Relaxed crystal structures

Tb2BeGe2 (P4/mbm), relaxed in r2SCAN:
{"group": "P4/mbm", "cell": {"a": 6.815, "c": 4.36}, "sites": [["Tb", "4g", 0.1763, 0.6763, 0], ["Be", "2b", 0, 0, 0.5], ["Ge", "4h", 0.3699, 0.8699, 0.5]]}

TbBeGe (P63/mmc), relaxed in r2SCAN:
{"group": "P6_3/mmc", "cell": {"a": 3.914, "c": 8.163}, "sites": [["Tb", "2a", 0, 0, 0], ["Be", "2c", "1/3", "2/3", 0.25], ["Ge", "2d", "1/3", "2/3", 0.75]]}

TbNiGeH2 (P63/mmc), relaxed in r2SCAN:
{"group": "P6_3/mmc", "cell": {"a": 4.09, "c": 8.013}, "sites": [["Tb", "2a", 0, 0, 0], ["Ni", "2c", "1/3", "2/3", 0.25], ["Ge", "2d", "1/3", "2/3", 0.75], ["H", "4f", "1/3", "2/3", 0.0543]]}

TbGeH2 (Cmcm), relaxed in r2SCAN:
{"group": "Cmcm", "cell": {"a": 4.673, "b": 11.283, "c": 3.831}, "sites": [["Tb", "4c", 0, 0.1461, 0.25], ["Ge", "4c", 0, 0.4307, 0.25], ["H", "4c", 0, 0.7482, 0.25], ["H", "4c", 0, 0.9538, 0.25]]}

TbGaH2 (Cmcm), relaxed in r2SCAN:
{"group": "Cmcm", "cell": {"a": 4.034, "b": 11.804, "c": 4.045}, "sites": [["Tb", "4c", 0, 0.1525, 0.25], ["Ga", "4c", 0, 0.4386, 0.25], ["H", "4c", 0, 0.75, 0.25], ["H", "4c", 0, 0.9444, 0.25]]}

Tb2Sc2Ge2H3 (I4/mmm), relaxed in r2SCAN:
{"group": "I4/mmm", "cell": {"a": 4.126, "c": 16.499}, "sites": [["Tb", "4e", 0, 0, 0.3134], ["Sc", "4c", 0, 0.5, 0], ["Ge", "4e", 0, 0, 0.1158], ["H", "4d", 0, 0.5, 0.25], ["H", "2b", 0, 0, 0.5]]}

Tb2GeH3 (Cmcm), relaxed in r2SCAN:
{"group": "Cmcm", "cell": {"a": 3.928, "b": 22.028, "c": 3.847}, "sites": [["Tb", "4c", 0, 0.08, 0.25], ["Tb", "4c", 0, 0.3075, 0.25], ["Ge", "4c", 0, 0.4649, 0.25], ["H", "4c", 0, 0.7504, 0.25], ["H", "4c", 0, 0.6386, 0.25], ["H", "4c", 0, 0.8596, 0.25]]}

TbBeGeH (P4/nmm), relaxed in r2SCAN:
{"group": "P4/nmm", "origin": 2, "cell": {"a": 3.881, "c": 7.32}, "sites": [["Tb", "2c", 0.25, 0.25, 0.1675], ["Be", "2b", 0.75, 0.25, 0.5], ["Ge", "2c", 0.25, 0.25, 0.6811], ["H", "2a", 0.75, 0.25, 0]]}

Tb2MgGe2H (P4/mbm), relaxed in PBEsol:
{"group": "P4/mbm", "cell": {"a": 7.069, "c": 4.296}, "sites": [["Tb", "4g", 0.1749, 0.6749, 0], ["Mg", "2b", 0, 0, 0.5], ["Ge", "4h", 0.3735, 0.8735, 0.5], ["H", "2a", 0, 0, 0]]}

Tb2GeSiH2 (Amm2), relaxed in PBEsol:
{"group": "Amm2", "cell": {"a": 3.901, "b": 4.014, "c": 11.309}, "sites": [["Tb", "2a", 0, 0, 0.148], ["Tb", "2b", 0.5, 0, 0.8511], ["Ge", "2a", 0, 0, 0.4369], ["Si", "2b", 0.5, 0, 0.5649], ["H", "2a", 0, 0, 0.7456], ["H", "2b", 0.5, 0, 0.2545]]}

TbScGeSiH2 (Amm2), relaxed in r2SCAN:
{"group": "Amm2", "cell": {"a": 3.801, "b": 3.893, "c": 11.474}, "sites": [["Sc", "2a", 0, 0, 0.142], ["Tb", "2b", 0.5, 0, 0.8446], ["Ge", "2a", 0, 0, 0.4412], ["Si", "2b", 0.5, 0, 0.5669], ["H", "2a", 0, 0, 0.7344], ["H", "2b", 0.5, 0, 0.2455]]}

TbCoGeH2 (P63/mmc), relaxed in PBEsol:
{"group": "P6_3/mmc", "cell": {"a": 4.025, "c": 8.069}, "sites": [["Tb", "2a", 0, 0, 0], ["Co", "2c", "1/3", "2/3", 0.25], ["Ge", "2d", "1/3", "2/3", 0.75], ["H", "4f", "1/3", "2/3", 0.0544]]}

TbCuGeH2 (P63/mmc), relaxed in r2SCAN:
{"group": "P6_3/mmc", "cell": {"a": 4.159, "c": 7.869}, "sites": [["Tb", "2a", 0, 0, 0], ["Cu", "2c", "1/3", "2/3", 0.25], ["Ge", "2d", "1/3", "2/3", 0.75], ["H", "4f", "1/3", "2/3", 0.0335]]}

TbCuGeH2 (P63/mmc), relaxed in PBEsol:
{"group": "P6_3/mmc", "cell": {"a": 4.124, "c": 7.8}, "sites": [["Tb", "2a", 0, 0, 0], ["Cu", "2c", "1/3", "2/3", 0.25], ["Ge", "2d", "1/3", "2/3", 0.75], ["H", "4f", "1/3", "2/3", 0.0305]]}

TbCu2Ge2 (I4/mmm), relaxed in r2SCAN:
{"group": "I4/mmm", "cell": {"a": 4.04, "c": 10.219}, "sites": [["Tb", "2a", 0, 0, 0], ["Cu", "4d", 0, 0.5, 0.25], ["Ge", "4e", 0, 0, 0.3801]]}

Tb2NiZnGe2H4 (P-6m2), relaxed in r2SCAN:
{"group": "P-6m2", "cell": {"a": 4.111, "c": 8.298}, "sites": [["Tb", "2g", 0, 0, 0.2364], ["Ni", "1c", "1/3", "2/3", 0], ["Ge", "1e", "2/3", "1/3", 0], ["Zn", "1f", "2/3", "1/3", 0.5], ["Ge", "1d", "1/3", "2/3", 0.5], ["H", "2h", "1/3", "2/3", 0.1843], ["H", "2i", "2/3", "1/3", 0.2433]]}
